Crystal record: Cs3AsO2S2 (Imm2)

Cs3AsO2S2 was modelled from Cs3VO2S2 (Imm2; itself a constructed crystal) by replacing V by As.

GPAW relaxed the cell in PBEsol, with GPAW's PBE PAW data sets, plane waves to 800 eV, Gaussian smearing of 0.02 eV. That geometry also served for the hybrid HSE06 (VASP). A copy was also relaxed with the machine-learned potential PET-MAD-S 1.6.

Computing times, on virtual CPUs of a shared Intel Xeon server
Method | k-points | One run
PBEsol (GPAW) | 5×5×5 | 4.6 min on 2 CPUs
r2SCAN (VASP) | 5×5×5 | not given
HSE06 (VASP) | 3×3×3 | not given
DSH (VASP) | 3×3×3 | not given
PET-MAD-S 1.6 | n/a | under 1 s on 1 CPU
One run is the wall time to compute the 8-atom cell from scratch, at fixed geometry with those k-points, plus any analysis of its bands, orbitals and charges, which differs between methods. One run of DSH (VASP) leaves out the run for its permittivity.

A machine-learned potential finds that this structure, once disturbed, distorts and gains at least 25 meV per atom. The formation energy's elemental references include the S8 molecule.

Property | Method and value
Band gap (eV) | PBEsol gives 2.85, HSE06 gives 4.14
Formation energy (eV/atom) | PBEsol gives −1.277
Volume per atom (Å³) | PBEsol gives 31.23, PET-MAD-S 1.6 gives 31.94
Harmonic-mean electron mass (m_e) | PBEsol gives 0.419

In PBEsol the gap is nearly direct; the valence edge is mainly S p. The hybrid DSH in the program VASP disagrees on the band gap, giving 5.60 eV.

At 0 K, PET-MAD-S 1.6 finds it unstable, with imaginary vibration at the zone centre (down to 43i cm⁻¹).

data_Cs3AsO2S2
_symmetry_space_group_name_H-M 'Imm2'
_symmetry_Int_Tables_number 44
_cell_length_a 6.815
_cell_length_b 10.396
_cell_length_c 7.052
_cell_angle_alpha 90
_cell_angle_beta 90
_cell_angle_gamma 90
loop_
_atom_site_label
_atom_site_fract_x
_atom_site_fract_y
_atom_site_fract_z
O1 0.2959 0 0.7655
S1 0 0.3265 0.9479
As1 0 0.5 0.1235
Cs1 0 0 0.0238
Cs2 0 0.2505 0.4848